Relaxed structures: P63/mmc V2AlC(0001) on Cm AlGa3N4(010) [wurtzite (11-20)]

8 cells of V2AlC(0001) on 1 of AlGa3N4(010), with [11-20] along [001]; the film is strained by +3.0% and −4.9% in the plane and +0.7% along its normal. The learned potential PET-MAD placed the film on the substrate, for up to three pairs of terminations. DFT then relaxed up to 6 Å on each side of the interface, with the rest of the substrate held and the rest of the film rigid, and the same atoms of each slab alone.

The interface (28 Al, 16 C, 36 Ga, 48 N and 32 V atoms), relaxed in r2SCAN+rVV10:
160
Lattice="5.4754 0 0 0.0009 10.2742 0 0 0 44.8" pbc="T T F"
N 0.877 0.645 7.243
N 0.904 5.853 7.286
N 2.712 8.364 7.299
N 2.756 3.216 7.351
Ga 1.083 2.449 7.508
Ga 2.538 5.029 7.493
Al 1.093 7.612 7.527
Ga 2.558 10.172 7.496
Ga 5.45 0.002 8.812
Al 3.665 2.589 8.844
Ga 5.462 5.155 8.812
Ga 3.67 7.72 8.823
N 3.646 0.691 8.852
N 5.436 3.203 8.862
N 3.65 5.781 8.854
N 0.036 8.324 8.877
N 0.9 0.633 10.432
N 0.909 5.814 10.438
N 2.714 8.336 10.445
Ga 2.737 0.014 10.469
Ga 0.919 2.582 10.47
N 2.783 3.173 10.451
Ga 2.731 5.136 10.463
Al 0.922 7.716 10.469
N 3.658 0.689 12.026
Al 3.653 2.587 12.026
N 5.441 3.205 12.026
Ga 0.01 5.158 12.026
N 3.652 5.774 12.026
Ga 3.652 7.718 12.026
N 0.042 8.312 12.026
Ga 0.001 10.273 12.026
Ga 2.747 0.021 13.607
N 0.914 0.637 13.607
Ga 0.914 2.581 13.607
N 2.779 3.175 13.607
Ga 2.738 5.136 13.607
N 0.921 5.827 13.607
Al 0.916 7.724 13.607
N 2.704 8.342 13.607
N 3.658 0.689 15.187
Al 3.653 2.587 15.187
N 5.441 3.205 15.187
Ga 0.01 5.158 15.187
N 3.652 5.774 15.187
Ga 3.652 7.718 15.187
N 0.042 8.312 15.187
Ga 0.001 10.273 15.187
Ga 2.747 0.021 16.768
N 0.914 0.637 16.768
Ga 0.914 2.581 16.768
N 2.779 3.175 16.768
Ga 2.738 5.136 16.768
N 0.921 5.827 16.768
Al 0.916 7.724 16.768
N 2.704 8.342 16.768
N 3.658 0.689 18.349
Al 3.653 2.587 18.349
N 5.441 3.205 18.349
Ga 0.01 5.158 18.349
N 3.652 5.774 18.349
Ga 3.652 7.718 18.349
N 0.042 8.312 18.349
Ga 0.001 10.273 18.349
Ga 2.751 0.019 19.935
N 0.922 0.64 19.912
Ga 0.91 2.581 19.938
N 2.768 3.18 19.909
Ga 2.746 5.139 19.944
N 0.932 5.824 19.913
Al 0.911 7.723 19.936
N 2.697 8.345 19.91
N 3.678 0.687 21.521
Al 3.644 2.585 21.47
N 5.429 3.206 21.527
Ga 0.028 5.152 21.483
N 3.676 5.773 21.535
Ga 3.638 7.712 21.479
N 0.013 8.313 21.517
Ga 0.011 10.267 21.48
N 0.968 0.662 23.001
N 2.728 3.192 22.996
N 0.987 5.834 23.004
N 2.634 8.36 22.99
Ga 2.805 0.021 23.139
Al 0.844 7.728 23.141
Ga 0.866 2.595 23.154
Ga 2.818 5.144 23.17
Al 3.533 2.554 24.532
Ga 0.253 0.032 24.629
Ga 0.276 5.195 24.634
Ga 3.386 7.751 24.619
N 3.683 0.651 24.832
N 5.358 3.129 24.847
N 5.414 8.276 24.779
N 3.707 5.694 24.879
V 5.184 1.524 26.465
V 3.91 4.081 26.457
V 5.179 6.67 26.459
V 3.928 9.24 26.453
V 2.551 1.339 26.555
V 1.078 3.874 26.558
V 2.557 6.455 26.561
V 1.081 9.018 26.56
C 2.492 9.94 27.639
C 1.139 2.225 27.661
C 3.85 2.273 27.67
C 2.485 4.793 27.651
C 5.248 4.845 27.652
C 1.141 7.364 27.653
C 3.852 7.415 27.666
C 5.256 9.976 27.668
V 1.134 0.566 28.756
V 3.866 0.55 28.791
V 2.498 3.137 28.757
V 5.238 3.119 28.79
V 1.125 5.702 28.751
V 3.863 5.685 28.788
V 2.499 8.277 28.753
V 5.239 8.256 28.791
Al 2.497 1.472 30.938
Al 5.235 1.472 30.938
Al 1.129 4.041 30.938
Al 3.866 4.041 30.938
Al 2.498 6.609 30.938
Al 5.235 6.609 30.938
Al 1.129 9.178 30.938
Al 3.867 9.178 30.938
V 1.131 0.578 33.097
V 3.869 0.578 33.097
V 2.5 3.146 33.097
V 5.238 3.146 33.097
V 1.132 5.715 33.097
V 3.869 5.715 33.097
V 2.501 8.283 33.097
V 5.239 8.283 33.097
C 1.131 2.282 34.243
C 3.869 2.282 34.243
C 2.5 4.85 34.243
C 5.238 4.85 34.243
C 1.131 7.419 34.243
C 3.869 7.419 34.243
C 2.5 9.988 34.243
C 5.238 9.988 34.243
V 2.501 1.416 35.373
V 5.238 1.416 35.373
V 1.132 3.985 35.373
V 3.87 3.985 35.373
V 2.501 6.553 35.373
V 5.239 6.553 35.373
V 1.132 9.122 35.373
V 3.87 9.122 35.373
Al 1.133 0.541 37.582
Al 3.871 0.541 37.582
Al 2.502 3.11 37.582
Al 5.24 3.11 37.582
Al 1.134 5.678 37.582
Al 3.871 5.678 37.582
Al 2.503 8.247 37.582
Al 5.24 8.247 37.582

The strained slab of P63/mmc V2AlC(0001) alone (16 Al, 16 C and 32 V atoms), relaxed in r2SCAN+rVV10:
64
Lattice="5.4754 0 0 0.0009 10.2742 0 0 0 25.6" pbc="T T F"
V 2.503 1.332 7.281
V 5.24 1.331 7.281
V 1.134 3.9 7.281
V 3.872 3.9 7.281
V 2.503 6.469 7.281
V 5.241 6.468 7.281
V 1.134 9.037 7.281
V 3.872 9.037 7.281
C 1.134 2.216 8.345
C 3.872 2.216 8.346
C 2.503 4.785 8.345
C 5.24 4.785 8.346
C 1.134 7.354 8.345
C 3.872 7.353 8.346
C 2.503 9.922 8.345
C 5.241 9.922 8.346
V 1.134 0.52 9.507
V 3.871 0.521 9.507
V 2.503 3.089 9.507
V 5.24 3.089 9.507
V 1.134 5.658 9.507
V 3.872 5.658 9.507
V 2.503 8.227 9.507
V 5.241 8.226 9.507
Al 2.501 1.429 11.679
Al 5.239 1.429 11.679
Al 1.133 3.997 11.679
Al 3.87 3.997 11.679
Al 2.502 6.566 11.679
Al 5.239 6.566 11.679
Al 1.133 9.134 11.679
Al 3.871 9.134 11.679
V 1.135 0.534 13.837
V 3.873 0.534 13.837
V 2.504 3.103 13.837
V 5.242 3.103 13.837
V 1.136 5.671 13.837
V 3.874 5.671 13.837
V 2.505 8.24 13.837
V 5.243 8.24 13.837
C 1.135 2.238 14.983
C 3.873 2.238 14.983
C 2.504 4.807 14.983
C 5.242 4.807 14.983
C 1.136 7.375 14.983
C 3.873 7.375 14.983
C 2.505 9.944 14.983
C 5.242 9.944 14.983
V 2.505 1.373 16.113
V 5.242 1.373 16.113
V 1.136 3.941 16.113
V 3.874 3.941 16.113
V 2.505 6.51 16.113
V 5.243 6.51 16.113
V 1.137 9.078 16.113
V 3.874 9.078 16.113
Al 1.137 0.498 18.322
Al 3.875 0.498 18.322
Al 2.506 3.066 18.322
Al 5.244 3.066 18.322
Al 1.138 5.635 18.322
Al 3.875 5.635 18.322
Al 2.507 8.203 18.322
Al 5.245 8.203 18.322

The interface (28 Al, 16 C, 36 Ga, 48 N and 32 V atoms), relaxed in r2SCAN+rVV10:
160
Lattice="5.4754 0 0 0.0009 10.2742 0 0 0 44.8" pbc="T T F"
N 0.877 0.645 7.181
N 0.904 5.853 7.223
N 2.712 8.364 7.236
N 2.756 3.216 7.289
Ga 1.083 2.449 7.445
Ga 2.538 5.029 7.43
Ga 2.558 10.172 7.433
Al 1.093 7.612 7.464
Ga 5.45 0.002 8.749
Ga 5.462 5.155 8.75
N 3.646 0.691 8.789
Al 3.665 2.589 8.781
N 5.436 3.203 8.799
N 3.65 5.781 8.791
Ga 3.67 7.72 8.76
N 0.036 8.324 8.814
Ga 2.737 0.014 10.406
N 0.9 0.633 10.37
Ga 0.919 2.582 10.407
N 2.783 3.173 10.388
Ga 2.731 5.136 10.4
N 0.909 5.814 10.375
Al 0.922 7.716 10.406
N 2.714 8.336 10.383
N 3.658 0.689 11.963
Al 3.653 2.587 11.963
N 5.441 3.205 11.963
Ga 0.01 5.158 11.963
N 3.652 5.774 11.963
Ga 3.652 7.718 11.963
N 0.042 8.312 11.963
Ga 0.001 10.273 11.963
Ga 2.747 0.021 13.544
N 0.914 0.637 13.544
Ga 0.914 2.581 13.544
N 2.779 3.175 13.544
Ga 2.738 5.136 13.544
N 0.921 5.827 13.544
Al 0.916 7.724 13.544
N 2.704 8.342 13.544
N 3.658 0.689 15.125
Al 3.653 2.587 15.125
N 5.441 3.205 15.125
Ga 0.01 5.158 15.125
N 3.652 5.774 15.125
Ga 3.652 7.718 15.125
N 0.042 8.312 15.125
Ga 0.001 10.273 15.125
Ga 2.747 0.021 16.706
N 0.914 0.637 16.706
Ga 0.914 2.581 16.706
N 2.779 3.175 16.706
Ga 2.738 5.136 16.706
N 0.921 5.827 16.706
Al 0.916 7.724 16.706
N 2.704 8.342 16.706
N 3.658 0.689 18.286
Al 3.653 2.587 18.286
N 5.441 3.205 18.286
Ga 0.01 5.158 18.286
N 3.652 5.774 18.286
Ga 3.652 7.718 18.286
N 0.042 8.312 18.286
Ga 0.001 10.273 18.286
Ga 2.75 0.025 19.869
N 0.92 0.644 19.856
Ga 0.912 2.586 19.868
N 2.771 3.184 19.853
Ga 2.743 5.144 19.874
N 0.926 5.828 19.859
Al 0.914 7.728 19.867
N 2.701 8.348 19.856
Ga 0.007 0.005 21.426
Al 3.65 2.595 21.413
Ga 0.017 5.162 21.43
Ga 3.646 7.722 21.425
N 0.025 8.323 21.445
N 3.671 0.696 21.454
N 5.436 3.214 21.454
N 3.663 5.782 21.464
N 0.959 0.668 22.97
N 2.74 3.206 22.961
N 0.962 5.848 22.976
Al 0.885 7.739 23.04
N 2.66 8.369 22.966
Ga 2.775 0.028 23.052
Ga 0.899 2.599 23.053
Ga 2.769 5.157 23.073
Al 3.633 2.585 24.457
Ga 3.55 7.764 24.543
Ga 0.111 0.039 24.551
N 3.729 0.712 24.615
N 5.377 3.239 24.61
Ga 0.105 5.207 24.553
N 3.709 5.804 24.647
N 5.436 8.348 24.585
Al 3.752 0.531 26.529
Al 5.363 3.095 26.533
Al 5.379 8.209 26.509
Al 3.76 5.631 26.552
Al 1.084 0.562 26.768
Al 2.57 3.129 26.764
Al 1.087 5.685 26.772
Al 2.585 8.278 26.768
V 1.143 2.189 28.782
V 3.906 2.163 28.788
V 5.22 4.728 28.785
V 2.501 4.752 28.789
V 1.15 7.324 28.773
V 3.91 7.298 28.779
V 2.504 9.898 28.779
V 5.217 9.868 28.777
C 2.514 1.307 29.916
C 5.255 1.285 29.92
C 1.134 3.874 29.919
C 3.869 3.856 29.924
C 2.516 6.445 29.912
C 5.258 6.425 29.917
C 1.135 9.012 29.908
C 3.87 8.993 29.916
V 1.143 0.424 31.057
V 3.876 0.419 31.058
V 2.506 2.993 31.062
V 5.249 2.988 31.061
V 1.145 5.564 31.059
V 3.877 5.561 31.059
V 2.507 8.132 31.055
V 5.251 8.128 31.055
Al 1.141 2.075 33.212
Al 3.878 2.075 33.212
Al 2.51 4.644 33.212
Al 5.247 4.644 33.212
Al 1.141 7.213 33.212
Al 3.879 7.213 33.212
Al 2.51 9.781 33.212
Al 5.248 9.781 33.212
V 1.141 0.408 35.38
V 3.878 0.408 35.38
V 2.51 2.976 35.38
V 5.247 2.976 35.38
V 1.141 5.545 35.38
V 3.879 5.545 35.38
V 2.51 8.113 35.38
V 5.248 8.113 35.38
C 2.508 1.27 36.529
C 5.245 1.27 36.529
C 1.139 3.838 36.529
C 3.877 3.838 36.529
C 2.508 6.407 36.529
C 5.246 6.407 36.529
C 1.14 8.976 36.529
C 3.877 8.976 36.529
V 1.137 2.134 37.615
V 3.874 2.134 37.615
V 2.506 4.702 37.615
V 5.244 4.702 37.615
V 1.137 7.271 37.615
V 3.875 7.271 37.615
V 2.506 9.84 37.615
V 5.244 9.84 37.615

The strained slab of P63/mmc V2AlC(0001) alone (16 Al, 16 C and 32 V atoms), relaxed in r2SCAN+rVV10:
64
Lattice="5.4754 0 0 0.0009 10.2742 0 0 0 25.6" pbc="T T F"
Al 1.143 0.548 7.332
Al 3.881 0.548 7.332
Al 2.513 3.117 7.332
Al 5.25 3.117 7.332
Al 1.144 5.685 7.332
Al 3.882 5.685 7.332
Al 2.513 8.254 7.332
Al 5.251 8.254 7.332
V 1.143 2.234 9.492
V 3.881 2.234 9.492
V 2.513 4.803 9.492
V 5.25 4.803 9.492
V 1.144 7.372 9.491
V 3.882 7.372 9.491
V 2.513 9.94 9.491
V 5.251 9.94 9.491
C 2.512 1.352 10.63
C 5.25 1.352 10.63
C 1.144 3.921 10.63
C 3.881 3.921 10.63
C 2.513 6.489 10.63
C 5.251 6.489 10.63
C 1.144 9.058 10.63
C 3.882 9.058 10.63
V 1.144 0.475 11.771
V 3.881 0.475 11.771
V 2.513 3.043 11.771
V 5.25 3.043 11.771
V 1.144 5.612 11.771
V 3.882 5.612 11.771
V 2.513 8.181 11.771
V 5.251 8.181 11.771
Al 1.144 2.132 13.92
Al 3.881 2.132 13.92
Al 2.513 4.701 13.92
Al 5.25 4.701 13.92
Al 1.144 7.269 13.92
Al 3.882 7.269 13.92
Al 2.513 9.838 13.92
Al 5.251 9.838 13.92
V 1.144 0.464 16.088
V 3.881 0.464 16.088
V 2.513 3.033 16.088
V 5.25 3.033 16.088
V 1.144 5.601 16.088
V 3.882 5.601 16.088
V 2.513 8.17 16.088
V 5.251 8.17 16.088
C 2.511 1.327 17.237
C 5.249 1.327 17.237
C 1.142 3.895 17.237
C 3.88 3.895 17.237
C 2.511 6.464 17.237
C 5.249 6.464 17.237
C 1.143 9.032 17.237
C 3.881 9.032 17.237
V 1.14 2.19 18.323
V 3.878 2.19 18.323
V 2.509 4.759 18.323
V 5.247 4.759 18.323
V 1.14 7.327 18.323
V 3.878 7.327 18.323
V 2.51 9.896 18.323
V 5.247 9.896 18.323
